Monoclinic Mg3Ta2NbN6 from first principles

Mg3Ta2NbN6 was derived from CaTaN2 (R-3m; itself a constructed crystal) by replacing Ca by Mg, then replacing 33.3% of the Ta by Nb in an ordered pattern.

Structure relaxed by r2SCAN in our DFT code. Also run on that structure: the hybrid HSE06 (our DFT code). Relaxed separately: the machine-learned potential PET-OMat-S.

Computing times, on virtual CPUs of a shared AMD EPYC server
Method | k-points | One run
r2SCAN (our DFT code) | 8×8×7 | 93 s on 1 CPU
r2SCAN (VASP) | 8×8×7 | not given
TM (VASP) | 8×8×7 | not given
r2SCAN+SOC (our DFT code) | 8×8×7 | 72 s on 4 CPUs
HSE06 (our DFT code) | 8×8×7 | 1.7 min on 8 CPUs
PET-OMat-S | n/a | under 1 s on 1 CPU
PBEsol+DMFT (w2dynamics) | 8×8×6 | not given
One run is the wall time to compute the 12-atom cell from scratch, at fixed geometry with those k-points, plus any analysis of its bands, orbitals and charges, which differs between methods. DMFT's k-points and times are for primitive cells, which can have fewer atoms, and one run covers its bands and all the iterations of its loop.

HSE06 tends to make a metal's bands too wide and its moments too large, so a GGA is often nearer to measurement. The density of states is a broadened average over interpolated bands, and can be 20% or more from the value at the Fermi level itself.

data_Mg3Ta2NbN6
_symmetry_space_group_name_H-M 'C2/m'
_symmetry_Int_Tables_number 12
_cell_length_a 5.282
_cell_length_b 9.147
_cell_length_c 5.457
_cell_angle_alpha 90
_cell_angle_beta 108.83
_cell_angle_gamma 90
loop_
_atom_site_label
_atom_site_fract_x
_atom_site_fract_y
_atom_site_fract_z
N1 0.2497 0.1692 0.2568
N2 0.2432 0 0.7443
Mg1 0 0 0
Mg2 0 0.3341 0
Nb1 0 0.5 0.5
Ta1 0 0.1669 0.5

At 0 K, PET-OMat-S finds no imaginary vibration at the zone centre. Its r2SCAN energy of mixing from MgTaN2 and MgNbN2 in the R-3m structure is −6 meV/atom.

Property | Method and value
Formation energy (eV/atom) | r2SCAN gives −1.258, PET-OMat-S gives −1.113
Volume per atom (Å³) | r2SCAN gives 10.40, PET-OMat-S gives 10.62
Bulk modulus (GPa) | PET-OMat-S gives 206
Density of states within 0.4 eV of E_F (states/eV per atom) | r2SCAN gives 0.30, HSE06 gives 0.25

It has no band gap in r2SCAN, and the states at the Fermi level are mainly Nb d, Ta d and N p. It has none in HSE06 either. Dynamical mean-field theory (PBEsol+DMFT in w2dynamics; U = 3.1 eV and J = 0.48 eV on Nb d; a static U of 6 eV on N p) describes the paramagnet at 600 K. Such results depend on U and J, and some true Mott insulators stay metals. The paramagnet is a Fermi liquid. It has a mass enhancement of 1.1 and no large unscreened d moment.